Relaxed point defects in Co9Si4B2 (I-42m)

Each is one defect in a periodic cell, named by the atoms that it adds and removes. Nearby atoms may have rearranged, and its site needn't be the most stable one. Unless it was free, the lattice is the bulk crystal's, which may come from another functional.

One interstitial Ne atom (B10Co45NeSi20, net moment 34.3 μB), relaxed in r2SCAN with the lattice free:
76
Lattice="-4.2866 -4.2867 -6.1994 -0.0006 8.5712 -4.1311 8.5706 8.5705 -8.2621" pbc="T T T"
Co 2.507 9.148 -15.536
Co 4.945 10.233 -15.506
Co 4.286 4.3 -14.433
B 4.294 8.54 -14.449
Si 5.732 11.443 -13.586
Co 3.636 10.367 -13.511
Co 6.814 13.537 -13.491
Co 0.634 6.06 -13.414
Co 4.96 6.807 -13.415
Co 2.523 7.938 -13.414
Si 2.902 5.684 -13.304
B 4.296 8.633 -12.434
Co 0.563 2.521 -11.404
Si 2.748 2.761 -11.425
Ne 4.291 4.304 -11.385
Co 1.649 4.959 -11.375
Si 5.832 5.845 -11.398
Co -0.696 6.054 -11.398
Co 3.634 6.944 -11.367
Co 6.067 8.024 -11.382
Co 2.531 9.264 -11.415
Co 4.973 10.391 -11.383
Co 6.803 12.192 -11.393
Co 7.916 14.638 -11.363
Si 1.342 7.241 -11.243
Si 7.257 9.945 -11.214
B -0.044 4.308 -10.318
B 4.296 8.64 -10.335
Si 1.351 1.365 -9.452
Si 2.858 5.746 -9.455
Co 1.783 3.65 -9.379
Co 4.952 6.828 -9.36
Si 7.238 7.251 -9.43
Co -2.525 0.648 -9.283
Co -0.647 2.537 -9.282
Co -1.778 4.974 -9.284
Co 0.637 6.075 -9.302
Co 2.52 7.969 -9.297
Co 6.048 9.252 -9.266
Co 3.631 10.357 -9.342
Co 7.917 11.094 -9.274
Si -2.9 2.916 -9.173
Si 5.635 11.491 -9.11
Co 4.297 4.31 -8.525
Co 0 0.013 -8.288
B 0.048 4.31 -8.302
B 4.286 8.593 -8.274
Si -2.963 -2.95 -7.401
Co -2.53 -0.682 -7.267
Co 0.679 2.545 -7.284
Si 2.91 2.924 -7.319
Co 1.806 4.987 -7.252
Si 5.675 5.689 -7.307
Co -0.561 6.082 -7.251
Co 3.607 6.817 -7.262
Co 2.519 9.258 -7.274
Co -1.641 3.648 -7.236
Co 6.053 7.931 -7.232
Si -1.344 1.356 -7.112
Si 1.36 7.271 -7.083
B 0.055 4.31 -6.204
B 4.236 8.578 -6.243
Co 4.287 4.3 -6.126
Si -1.332 -1.318 -5.354
Si 1.348 1.362 -5.364
Co -2.51 0.651 -5.17
Co -0.616 2.534 -5.166
Co 1.773 3.645 -5.211
Co 0.667 6.062 -5.135
Co 2.509 7.932 -5.143
Si 2.906 5.65 -4.979
Co 0.011 0.024 -4.155
B 0.008 4.3 -4.143
Si 2.949 2.962 -3.276
Co 0.673 2.534 -3.143
B -0.007 4.25 -2.112
